Relaxed structures from a DFT study of these cases:
- a Si vacancy with added 3 H near the interface of SiO2 on Si(001) (model 3)
- a Si vacancy near the interface of SiO2 on Si(001) (model 3)

They can include metastable forms and reference structures, such as a clean host or a free molecule. Learned potentials proposed many of the starting structures, and made any amorphous part.

A periodic cell (H9O69Si132, charge +2, net moment 1 μB), relaxed in r2SCAN:
210
Lattice="10.8886 0 0 0 10.8886 0 0.5359 0.1607 30.0152" pbc="T T T"
O 2.806 8.18 0.14
O 8.325 2.686 0.235
Si 4.386 4.093 0.591
Si 1.647 7.088 0.558
Si 3.932 9.302 0.584
Si 1.273 1.261 0.674
Si 7.246 1.546 0.727
Si 7.437 7.35 0.723
Si 9.121 9.077 0.689
Si 9.441 3.763 0.795
Si 2.81 5.397 1.83
Si 2.824 0.019 1.942
Si 8.311 5.501 1.946
Si 0.073 8.193 1.941
Si 5.572 8.187 1.917
Si 5.662 2.749 2.028
Si 8.294 10.82 2.071
Si 0.056 2.607 2.15
Si 4.21 6.747 3.228
Si 4.222 1.364 3.298
Si 1.484 4.075 3.299
Si 9.705 6.772 3.347
Si 1.448 9.548 3.303
Si 6.968 4.138 3.361
Si 6.835 9.543 3.379
Si 9.626 1.253 3.471
Si 2.839 8.134 4.618
Si 2.849 2.717 4.673
Si 8.281 2.714 4.736
Si 0.153 5.416 4.718
Si 5.544 5.449 4.698
Si 8.271 8.145 4.673
Si 5.524 10.907 4.743
Si 0.134 10.823 4.788
Si 1.508 6.795 6.046
Si 6.92 6.794 6.049
Si 4.164 9.496 6.035
Si 1.494 1.349 6.058
Si 6.909 1.364 6.086
Si 4.197 4.075 6.051
Si 9.668 4.054 6.066
Si 9.624 9.473 6.086
Si 5.553 2.726 7.432
Si 11.008 2.685 7.433
Si 2.846 5.437 7.437
Si 8.289 5.419 7.407
Si 5.541 8.148 7.404
Si 11.014 8.128 7.428
Si 2.826 10.858 7.423
Si 8.281 10.871 7.439
Si 9.653 1.329 8.811
Si 4.186 1.353 8.752
Si 1.476 4.046 8.773
Si 6.938 4.072 8.782
Si 4.207 6.798 8.806
Si 9.652 6.76 8.777
Si 1.467 9.5 8.794
Si 6.889 9.505 8.765
Si 2.838 2.699 10.133
Si 5.576 5.415 10.149
Si 11.023 5.417 10.143
Si 8.288 8.143 10.102
Si 5.527 10.881 10.102
Si 8.271 2.696 10.158
Si 2.832 8.158 10.175
Si 11.013 10.85 10.181
Si 1.517 1.329 11.514
Si 6.874 1.321 11.472
Si 9.68 4.015 11.533
Si 4.196 4.063 11.488
Si 1.499 6.739 11.526
Si 6.901 6.813 11.516
Si 9.611 9.47 11.5
Si 4.182 9.571 11.507
Si 8.537 5.663 12.728
Si 5.502 2.661 12.826
Si 10.945 8.05 12.832
Si 5.573 8.243 12.835
Si 8.213 10.835 12.814
Si 11.088 2.689 12.883
Si 2.918 5.433 12.91
Si 2.848 10.895 12.951
H 6.405 3.588 13.566
Si 9.618 1.293 14.069
Si 1.411 9.415 14.142
Si 4.245 6.939 14.216
Si 1.589 4.033 14.253
Si 6.906 9.523 14.274
Si 4.237 1.374 14.356
Si 9.671 6.759 14.436
H 6.767 5.28 14.942
H 7.686 3.617 15.099
Si 10.898 10.755 15.402
Si 2.793 8.193 15.551
Si 8.557 2.578 15.685
Si 3.125 2.949 15.738
Si 11.14 5.342 15.652
Si 5.739 5.995 15.75
Si 8.271 8.207 15.681
Si 5.616 10.907 15.698
O 1.099 0.903 16.056
Si 4.29 4.619 16.846
Si 10.241 3.606 16.927
Si 1.829 6.546 16.93
Si 4.003 9.66 16.893
Si 9.456 9.745 16.948
Si 7.313 1.107 17.006
O 2.484 2.523 17.237
Si 0.953 1.962 17.281
O 3.058 5.571 17.398
Si 6.927 7.24 17.363
O 8.357 10.83 17.511
H 3.092 10.61 17.588
O 5.082 3.976 18.102
O 10.084 8.965 18.233
O 6.803 1.976 18.282
H 9.832 3.989 18.289
O 1.13 7.153 18.261
Si 5.375 8.623 18.435
O 0.429 1.12 18.557
Si 6.358 3.405 18.905
O 7.595 4.466 18.881
O 9.587 6.432 18.949
Si 10.67 7.65 18.996
Si 8.014 6.026 19.16
O 5.95 9.921 19.259
O 4.761 7.582 19.547
Si 10.984 1.203 20.146
O 5.871 3.161 20.405
O 9.385 1.154 20.476
O 11.067 8.107 20.488
O 0.713 2.602 20.632
O 7.747 6.314 20.738
O 4.67 0.833 20.814
Si 5.659 10.453 20.771
O 0.749 10.753 20.795
O 3.284 3.018 20.995
Si 4.574 7.701 21.165
Si 4.732 2.389 21.257
O 1.596 4.986 21.396
Si 10.96 9.422 21.436
O 7.071 10.924 21.369
Si 1.8 3.366 21.548
O 3.051 7.289 21.508
Si 8.634 0.26 21.62
O 4.953 9.228 21.575
O 9.376 9.709 21.657
O 5.535 6.691 21.967
Si 7.025 6.117 22.186
Si 2.351 6.078 22.325
O 7.008 4.563 22.654
O 5.214 2.56 22.792
O 0.798 9.148 22.839
O 8.784 0.991 23.046
O 1.531 2.822 23.041
O 3.505 5.241 23.099
O 7.722 6.983 23.361
O 1.38 6.675 23.461
Si 6.227 3.515 23.623
H 1.986 3.222 23.79
Si 0.684 8.029 23.995
O 10.044 7.686 24.286
Si 8.104 1.2 24.489
O 7.225 2.56 24.46
Si 3.932 5.117 24.642
O 5.366 4.385 24.687
Si 8.589 7.199 24.708
O 7.198 10.785 24.881
O 2.76 4.188 25.289
O 4.024 6.569 25.333
O 1.36 8.575 25.34
O 9.317 1.397 25.542
O 8.684 5.783 25.513
O 7.976 8.354 25.674
O 5.452 8.809 25.689
H 2.823 10.589 25.841
Si 6.895 9.541 25.884
O 0.753 2.676 26.13
Si 4.554 7.655 26.408
Si 2.166 9.428 26.446
Si 10.161 2.217 26.633
Si 2.032 3.55 26.577
O 9.361 3.588 26.992
Si 8.956 5.162 26.978
O 3.286 8.414 27.077
O 3.104 2.594 27.318
O 5.277 4.137 27.414
O 6.931 10.171 27.39
O 5.416 6.823 27.518
O 1.629 4.765 27.561
O 1.137 9.958 27.59
O 5.367 1.431 27.722
O 10.169 6.015 27.676
O 7.603 5.323 27.847
O 10.376 1.191 27.885
Si 4.553 2.799 27.986
Si 6.017 5.428 28.078
Si 6.151 0.212 28.448
Si 0.573 5.514 28.513
Si 11.021 10.753 28.563
O 9.897 9.718 29.141
O 1.371 6.716 29.254
H 7.678 7.269 29.311
O 5.102 10.173 29.276
O 7.212 0.902 29.455
O 4.39 3.085 29.584
O 10.918 4.447 29.6
H 2.317 2.328 29.659
O 5.746 5.345 29.693
O 0.896 0.296 29.931

A periodic cell (H9O69Si132, charge +3), relaxed in r2SCAN:
210
Lattice="10.8886 0 0 0 10.8886 0 0.5359 0.1607 30.0152" pbc="T T T"
O 2.805 8.182 0.144
O 8.329 2.685 0.239
Si 1.644 7.088 0.54
Si 4.386 4.091 0.571
Si 3.933 9.304 0.571
Si 1.269 1.256 0.652
Si 7.246 1.543 0.71
Si 7.432 7.344 0.706
Si 9.115 9.074 0.668
Si 9.446 3.764 0.783
Si 2.811 5.397 1.829
Si 2.822 0.021 1.937
Si 8.307 5.501 1.943
Si 0.067 8.195 1.937
Si 5.574 8.184 1.913
Si 5.658 2.746 2.023
Si 0.066 2.607 2.144
Si 8.297 10.816 2.068
Si 4.208 6.749 3.218
Si 4.221 1.362 3.29
Si 1.485 4.077 3.293
Si 6.964 4.136 3.349
Si 9.703 6.772 3.34
Si 1.447 9.548 3.29
Si 6.836 9.541 3.372
Si 9.628 1.257 3.456
Si 2.838 8.134 4.621
Si 2.849 2.716 4.675
Si 8.279 2.715 4.737
Si 0.152 5.416 4.718
Si 5.544 5.451 4.699
Si 8.271 8.145 4.678
Si 5.524 10.907 4.743
Si 0.133 10.821 4.787
Si 4.198 4.077 6.047
Si 1.506 6.795 6.043
Si 6.919 6.793 6.048
Si 4.164 9.497 6.031
Si 1.491 1.348 6.052
Si 6.909 1.362 6.082
Si 9.667 4.055 6.063
Si 9.624 9.475 6.083
Si 5.555 2.727 7.438
Si 11.007 2.684 7.438
Si 2.845 5.436 7.443
Si 8.289 5.419 7.413
Si 5.539 8.148 7.411
Si 11.015 8.128 7.435
Si 2.826 10.858 7.428
Si 8.28 10.871 7.446
Si 9.652 1.33 8.813
Si 4.184 1.354 8.751
Si 1.476 4.045 8.774
Si 6.938 4.073 8.785
Si 4.206 6.798 8.807
Si 9.651 6.762 8.779
Si 1.467 9.501 8.795
Si 6.889 9.504 8.767
Si 2.838 2.699 10.143
Si 8.286 8.142 10.112
Si 5.526 10.88 10.11
Si 8.27 2.697 10.169
Si 5.576 5.416 10.159
Si 11.022 5.415 10.151
Si 2.83 8.158 10.184
Si 11.012 10.85 10.19
Si 1.516 1.329 11.519
Si 6.872 1.322 11.476
Si 9.68 4.016 11.54
Si 4.195 4.064 11.494
Si 1.497 6.739 11.53
Si 6.901 6.816 11.524
Si 9.61 9.472 11.506
Si 4.18 9.571 11.511
Si 8.54 5.669 12.743
Si 5.5 2.661 12.837
Si 10.943 8.049 12.842
Si 5.57 8.245 12.848
Si 8.211 10.836 12.825
Si 11.086 2.689 12.896
Si 2.917 5.433 12.921
Si 2.847 10.895 12.962
H 6.407 3.587 13.573
Si 9.614 1.295 14.079
Si 1.411 9.415 14.149
Si 4.238 6.942 14.224
Si 1.588 4.033 14.261
Si 6.905 9.525 14.283
Si 4.238 1.372 14.362
Si 9.674 6.76 14.452
H 6.77 5.3 14.913
H 7.693 3.621 15.106
Si 10.898 10.757 15.411
Si 2.792 8.197 15.565
Si 8.559 2.582 15.701
Si 3.126 2.949 15.747
Si 11.143 5.34 15.668
Si 5.746 5.996 15.746
Si 8.273 8.211 15.693
Si 5.617 10.91 15.711
O 1.1 0.912 16.048
Si 4.299 4.617 16.849
Si 10.245 3.605 16.945
Si 1.834 6.545 16.945
Si 4.003 9.665 16.902
Si 7.316 1.107 17.022
Si 9.463 9.746 16.963
O 2.487 2.521 17.242
Si 0.956 1.956 17.29
O 3.071 5.574 17.396
Si 6.928 7.235 17.367
O 8.36 10.829 17.519
H 3.091 10.613 17.596
O 5.096 3.975 18.097
O 10.098 8.963 18.238
O 6.807 1.974 18.295
H 9.84 3.989 18.307
O 1.137 7.147 18.277
Si 5.375 8.622 18.443
O 0.429 1.101 18.552
Si 6.365 3.406 18.915
O 7.603 4.466 18.879
O 9.59 6.434 18.95
Si 10.676 7.648 19.011
Si 8.02 6.024 19.168
O 5.953 9.922 19.255
O 4.759 7.579 19.546
Si 10.988 1.198 20.146
O 5.872 3.172 20.411
O 9.39 1.151 20.474
O 11.068 8.108 20.501
O 0.72 2.603 20.609
O 7.746 6.315 20.74
O 4.678 0.838 20.808
Si 5.663 10.455 20.772
O 0.756 10.752 20.799
O 3.286 3.02 20.992
Si 4.57 7.702 21.167
Si 4.734 2.392 21.259
O 1.596 4.988 21.385
Si 10.966 9.426 21.448
O 7.076 10.919 21.366
Si 1.799 3.368 21.537
O 3.047 7.292 21.505
Si 8.638 0.262 21.623
O 4.952 9.23 21.57
O 9.384 9.714 21.67
O 5.532 6.691 21.966
Si 7.021 6.117 22.188
Si 2.348 6.077 22.319
O 7.008 4.564 22.656
O 5.214 2.559 22.794
O 0.808 9.149 22.85
O 8.781 1.003 23.044
O 1.522 2.82 23.027
O 3.504 5.24 23.091
O 7.717 6.986 23.36
O 1.379 6.67 23.459
Si 6.225 3.517 23.625
H 1.978 3.216 23.776
Si 0.685 8.022 23.997
O 10.043 7.682 24.282
Si 8.099 1.204 24.486
O 7.221 2.563 24.468
Si 3.929 5.118 24.634
O 5.364 4.389 24.687
Si 8.588 7.199 24.703
O 7.195 10.785 24.873
O 2.759 4.187 25.281
O 4.015 6.568 25.332
O 1.355 8.558 25.351
O 9.308 1.392 25.547
O 8.679 5.782 25.509
O 7.978 8.354 25.673
O 5.453 8.807 25.679
H 2.813 10.587 25.825
Si 6.895 9.539 25.87
O 0.75 2.671 26.121
Si 4.553 7.657 26.398
Si 2.166 9.425 26.439
Si 10.158 2.217 26.626
Si 2.028 3.547 26.563
O 9.364 3.589 26.995
Si 8.952 5.16 26.971
O 3.293 8.421 27.078
O 3.097 2.593 27.314
O 5.272 4.138 27.411
O 6.929 10.166 27.382
O 5.416 6.826 27.513
O 1.625 4.76 27.553
O 1.146 9.958 27.594
O 5.366 1.433 27.717
O 10.161 6.018 27.676
O 7.602 5.318 27.848
O 10.379 1.196 27.887
Si 4.548 2.799 27.974
Si 6.016 5.431 28.065
Si 6.151 0.211 28.43
Si 0.571 5.516 28.497
Si 11.021 10.753 28.551
O 9.892 9.716 29.127
O 1.372 6.718 29.242
H 7.67 7.26 29.296
O 5.105 10.177 29.273
O 7.214 0.899 29.445
H 2.31 2.315 29.63
O 4.383 3.082 29.578
O 10.924 4.457 29.6
O 5.743 5.347 29.686
O 0.88 0.287 29.937

A periodic cell (H9O69Si132, charge +1), relaxed in r2SCAN:
210
Lattice="10.8886 0 0 0 10.8886 0 0.5359 0.1607 30.0152" pbc="T T T"
O 2.816 8.178 0.139
O 8.327 2.693 0.23
Si 4.394 4.101 0.619
Si 1.658 7.09 0.585
Si 3.934 9.302 0.606
Si 1.285 1.268 0.698
Si 7.25 1.555 0.749
Si 7.452 7.361 0.741
Si 9.135 9.085 0.719
Si 9.445 3.761 0.807
Si 2.817 5.4 1.834
Si 2.834 0.02 1.95
Si 8.33 5.505 1.94
Si 0.089 8.196 1.945
Si 5.581 8.193 1.919
Si 5.676 2.759 2.033
Si 8.299 10.83 2.073
Si 0.054 2.608 2.157
Si 4.226 6.747 3.238
Si 4.234 1.368 3.305
Si 1.494 4.073 3.306
Si 1.459 9.551 3.32
Si 6.993 4.146 3.367
Si 9.72 6.773 3.351
Si 6.845 9.547 3.386
Si 9.637 1.249 3.489
Si 2.856 8.135 4.609
Si 2.862 2.718 4.67
Si 8.298 2.719 4.729
Si 0.166 5.417 4.717
Si 5.568 5.447 4.69
Si 8.284 8.147 4.667
Si 5.535 10.909 4.743
Si 0.149 10.828 4.79
Si 4.225 4.072 6.043
Si 1.528 6.796 6.04
Si 4.177 9.494 6.037
Si 1.509 1.352 6.065
Si 6.925 1.371 6.08
Si 9.686 4.052 6.072
Si 6.937 6.794 6.052
Si 9.638 9.475 6.083
Si 0.144 2.691 7.437
Si 5.573 2.724 7.427
Si 2.879 5.435 7.411
Si 8.305 5.417 7.404
Si 0.139 8.126 7.412
Si 5.56 8.149 7.403
Si 2.842 10.859 7.418
Si 8.29 10.874 7.423
Si 4.211 1.346 8.751
Si 9.655 1.334 8.8
Si 1.526 4.056 8.757
Si 6.949 4.07 8.787
Si 4.224 6.791 8.801
Si 9.678 6.761 8.763
Si 1.478 9.5 8.783
Si 6.912 9.508 8.761
Si 2.881 2.704 10.129
Si 11.067 5.41 10.106
Si 8.285 8.121 10.083
Si 5.543 10.872 10.108
Si 8.296 2.706 10.165
Si 5.598 5.423 10.158
Si 2.844 8.155 10.16
Si 11.014 10.851 10.157
Si 1.535 1.323 11.477
Si 6.882 1.326 11.479
Si 4.242 4.054 11.514
Si 9.722 4.075 11.471
Si 1.517 6.742 11.513
Si 6.962 6.791 11.505
Si 9.626 9.448 11.461
Si 4.194 9.549 11.511
Si 0.228 2.722 12.809
Si 8.412 5.469 12.832
Si 10.949 8.051 12.824
Si 5.59 8.196 12.818
Si 8.2 10.776 12.777
Si 5.475 2.591 12.886
Si 2.928 5.425 12.899
Si 2.819 10.873 12.934
H 7.607 4.519 13.634
H 6.316 3.376 13.83
Si 9.61 1.319 13.921
Si 1.38 9.426 14.117
Si 1.576 4.044 14.24
Si 4.265 6.9 14.218
Si 9.647 6.774 14.334
Si 6.885 9.501 14.272
Si 4.146 1.341 14.364
H 6.678 5.006 15.287
Si 10.815 10.764 15.412
Si 2.768 8.173 15.546
Si 11.096 5.386 15.584
Si 8.624 2.395 15.652
Si 8.249 8.169 15.663
Si 5.545 10.872 15.669
Si 3.078 2.963 15.754
Si 5.671 5.943 15.866
O 1.025 0.893 16.067
Si 10.142 3.664 16.833
Si 4.179 4.632 16.949
Si 1.75 6.547 16.929
Si 3.958 9.638 16.907
Si 9.353 9.735 16.947
Si 7.204 1.072 16.98
O 2.371 2.555 17.241
Si 0.851 1.982 17.256
Si 6.894 7.263 17.378
O 2.917 5.545 17.483
O 8.242 10.807 17.527
H 3.042 10.608 17.572
O 6.737 2.032 18.199
O 4.952 3.982 18.22
H 9.671 3.984 18.191
O 1.049 7.208 18.233
O 9.993 8.995 18.253
O 11.186 1.19 18.545
Si 5.341 8.635 18.457
Si 6.289 3.414 18.92
O 7.511 4.492 18.897
O 9.537 6.435 18.957
Si 10.596 7.674 18.992
Si 7.956 6.048 19.172
O 5.892 9.941 19.288
O 4.748 7.582 19.573
Si 10.923 1.237 20.148
O 5.882 3.084 20.428
O 9.334 1.2 20.512
O 11.007 8.124 20.484
O 0.7 2.611 20.636
O 7.718 6.325 20.759
Si 5.618 10.451 20.81
O 0.694 10.77 20.753
O 4.608 0.813 20.882
O 3.276 3.037 21.005
Si 4.555 7.692 21.189
Si 4.708 2.378 21.29
O 1.572 4.993 21.403
Si 10.918 9.445 21.423
O 7.03 10.943 21.391
O 3.026 7.293 21.519
Si 8.591 0.288 21.648
Si 1.787 3.375 21.556
O 4.942 9.213 21.615
O 9.339 9.74 21.665
O 5.506 6.673 21.993
Si 7.004 6.115 22.209
Si 2.316 6.088 22.338
O 6.995 4.557 22.664
O 5.183 2.571 22.822
O 0.78 9.177 22.814
O 1.521 2.825 23.046
O 8.747 1.011 23.073
O 3.462 5.253 23.119
O 7.7 6.982 23.382
O 1.327 6.698 23.45
Si 6.205 3.526 23.647
H 1.969 3.224 23.8
Si 0.658 8.067 23.983
O 10.011 7.754 24.272
Si 8.078 1.213 24.525
O 7.193 2.57 24.492
O 5.348 4.418 24.691
Si 3.904 5.13 24.661
Si 8.578 7.219 24.722
O 7.176 10.792 24.901
O 2.747 4.181 25.297
O 3.991 6.585 25.343
O 1.355 8.611 25.314
O 8.72 5.807 25.518
O 9.298 1.414 25.563
O 7.95 8.361 25.69
O 5.43 8.818 25.707
H 2.822 10.606 25.845
Si 6.872 9.55 25.911
O 0.743 2.677 26.148
Si 4.528 7.665 26.426
Si 2.147 9.451 26.445
Si 2.022 3.555 26.599
Si 10.148 2.23 26.66
O 9.352 3.607 26.996
Si 8.958 5.183 26.994
O 3.254 8.426 27.079
O 3.099 2.605 27.336
O 5.268 4.145 27.417
O 6.919 10.181 27.408
O 5.388 6.828 27.527
O 1.618 4.785 27.555
O 1.104 9.981 27.565
O 5.361 1.439 27.729
O 10.165 6.029 27.703
O 7.587 5.351 27.824
O 10.357 1.203 27.905
Si 4.551 2.808 28.007
Si 6.004 5.437 28.091
Si 6.142 0.224 28.475
Si 0.574 5.52 28.539
Si 11.015 10.766 28.581
O 9.903 9.728 29.16
O 1.377 6.715 29.274
H 7.698 7.286 29.324
O 5.093 10.18 29.287
O 7.208 0.917 29.467
O 4.4 3.096 29.598
O 10.926 4.428 29.596
H 2.332 2.345 29.692
O 5.75 5.349 29.699
O 0.924 0.308 29.919

A periodic cell (H9O69Si132, charge +1), relaxed in r2SCAN:
210
Lattice="10.8886 0 0 0 10.8886 0 0.5359 0.1607 30.0152" pbc="T T T"
O 2.808 8.188 0.135
O 8.318 2.701 0.226
Si 4.383 4.105 0.617
Si 1.65 7.099 0.581
Si 3.93 9.31 0.601
Si 1.278 1.278 0.698
Si 7.244 1.56 0.746
Si 7.443 7.372 0.741
Si 9.129 9.091 0.718
Si 9.433 3.772 0.807
Si 2.806 5.408 1.83
Si 2.829 0.03 1.945
Si 8.316 5.515 1.94
Si 0.081 8.203 1.944
Si 5.572 8.203 1.919
Si 5.667 2.765 2.029
Si 8.292 10.839 2.071
Si 0.043 2.619 2.156
Si 4.214 6.757 3.235
Si 4.223 1.379 3.304
Si 1.482 4.085 3.304
Si 1.45 9.562 3.317
Si 6.975 4.158 3.365
Si 9.707 6.784 3.351
Si 6.835 9.559 3.385
Si 9.625 1.261 3.489
Si 2.844 8.146 4.608
Si 5.524 0.033 4.741
Si 2.85 2.73 4.668
Si 8.283 2.734 4.725
Si 0.152 5.428 4.716
Si 5.55 5.459 4.691
Si 8.273 8.159 4.665
Si 0.138 10.839 4.786
Si 4.201 4.089 6.047
Si 1.512 6.81 6.04
Si 6.922 6.809 6.049
Si 4.165 9.507 6.034
Si 1.495 1.364 6.062
Si 6.907 1.392 6.077
Si 9.666 4.067 6.07
Si 9.626 9.489 6.082
Si 5.553 2.743 7.426
Si 11.01 2.701 7.431
Si 2.849 5.445 7.42
Si 8.288 5.434 7.405
Si 11.013 8.139 7.413
Si 5.549 8.165 7.4
Si 2.827 10.87 7.413
Si 8.278 10.898 7.414
Si 4.186 1.364 8.745
Si 6.904 9.537 8.749
Si 9.644 1.346 8.804
Si 1.48 4.067 8.767
Si 6.935 4.084 8.785
Si 4.21 6.803 8.792
Si 9.661 6.778 8.768
Si 1.464 9.513 8.784
Si 2.833 2.703 10.124
Si 5.584 5.442 10.149
Si 11.009 5.406 10.133
Si 8.29 8.173 10.075
Si 5.535 10.902 10.091
Si 8.279 2.718 10.166
Si 2.831 8.162 10.153
Si 11.004 10.863 10.165
Si 1.491 1.343 11.51
Si 6.872 1.341 11.477
Si 4.206 4.058 11.473
Si 9.657 4.077 11.528
Si 1.485 6.752 11.498
Si 6.956 6.844 11.464
Si 9.621 9.485 11.495
Si 4.172 9.589 11.48
Si 5.445 2.621 12.844
Si 8.344 5.54 12.845
Si 10.961 8.063 12.841
Si 5.6 8.266 12.766
Si 8.208 10.839 12.809
Si 11.043 2.707 12.864
Si 2.871 5.395 12.865
Si 2.817 10.88 12.935
H 6.254 3.474 13.748
H 7.405 4.755 13.679
Si 9.596 1.306 14.076
Si 4.269 6.894 14.069
Si 1.443 9.389 14.142
Si 4.183 1.332 14.344
Si 1.553 4.025 14.256
Si 9.667 6.766 14.338
Si 6.894 9.52 14.264
H 7.571 3.622 15.279
Si 10.89 10.728 15.415
Si 11.082 5.354 15.62
Si 2.848 8.099 15.585
Si 8.281 8.181 15.632
Si 8.519 2.568 15.737
Si 3.092 2.92 15.718
Si 5.596 10.9 15.684
Si 5.454 6.176 15.902
O 1.067 0.884 16.085
Si 10.227 3.616 16.93
Si 4.163 4.588 16.911
Si 1.759 6.486 16.949
Si 4.009 9.637 16.895
Si 9.412 9.719 16.945
Si 7.283 1.085 17.025
O 2.472 2.495 17.238
Si 0.929 1.964 17.288
Si 6.944 7.235 17.338
O 2.888 5.439 17.521
O 8.305 10.788 17.523
H 3.055 10.556 17.574
O 5.067 3.962 18.094
O 1.076 7.179 18.248
O 6.759 1.941 18.313
H 9.851 4.004 18.302
O 10.016 8.963 18.259
Si 5.368 8.626 18.452
O 0.403 1.136 18.575
Si 6.327 3.38 18.913
O 7.568 4.44 18.89
O 9.544 6.425 18.954
Si 10.62 7.651 19.001
Si 7.979 5.998 19.168
O 5.958 9.905 19.288
O 4.78 7.563 19.557
Si 10.953 1.199 20.16
O 5.828 3.166 20.414
O 9.354 1.144 20.488
O 11.026 8.096 20.497
O 0.678 2.59 20.673
O 7.71 6.297 20.742
O 4.656 0.823 20.821
Si 5.646 10.444 20.795
O 0.718 10.742 20.795
O 3.251 2.993 21.024
Si 4.563 7.688 21.175
Si 4.708 2.378 21.274
O 1.576 4.974 21.413
Si 10.933 9.413 21.444
O 7.048 10.916 21.411
O 3.038 7.268 21.495
Si 8.614 0.256 21.646
Si 1.771 3.355 21.58
O 4.924 9.22 21.584
O 9.353 9.704 21.679
O 5.52 6.69 21.993
Si 7.009 6.106 22.203
Si 2.338 6.069 22.334
O 6.99 4.551 22.661
O 5.203 2.545 22.804
O 0.79 9.143 22.837
O 8.779 0.998 23.061
O 1.507 2.825 23.077
O 3.493 5.237 23.106
O 7.72 6.971 23.367
O 1.37 6.678 23.464
Si 6.211 3.505 23.638
H 1.95 3.234 23.829
Si 0.675 8.031 24.003
O 10.032 7.692 24.282
Si 8.102 1.202 24.511
O 7.214 2.557 24.472
O 5.348 4.38 24.691
Si 3.918 5.12 24.655
Si 8.582 7.198 24.721
O 7.197 10.784 24.888
O 2.742 4.198 25.297
O 4.023 6.578 25.327
O 1.353 8.582 25.34
O 8.685 5.786 25.522
O 9.318 1.407 25.552
O 7.966 8.357 25.676
O 5.445 8.815 25.696
H 2.823 10.585 25.84
Si 6.888 9.547 25.903
O 0.75 2.686 26.147
Si 4.549 7.659 26.417
Si 2.157 9.433 26.456
Si 2.029 3.561 26.601
Si 10.158 2.224 26.655
O 9.351 3.594 26.995
Si 8.957 5.17 26.997
O 3.274 8.41 27.076
O 3.11 2.606 27.322
O 5.28 4.144 27.417
O 6.926 10.182 27.399
O 5.414 6.825 27.515
O 1.631 4.782 27.571
O 1.125 9.97 27.583
O 5.367 1.439 27.725
O 10.175 6.022 27.677
O 10.37 1.194 27.895
O 7.6 5.337 27.852
Si 4.558 2.808 28.003
Si 6.014 5.434 28.096
Si 6.147 0.223 28.469
Si 0.573 5.525 28.536
Si 11.022 10.76 28.583
O 9.904 9.727 29.158
O 1.368 6.728 29.268
H 7.689 7.297 29.324
O 5.096 10.178 29.279
O 7.21 0.916 29.463
O 4.395 3.099 29.592
O 10.912 4.444 29.597
H 2.319 2.353 29.686
O 5.74 5.356 29.701
O 0.919 0.312 29.926
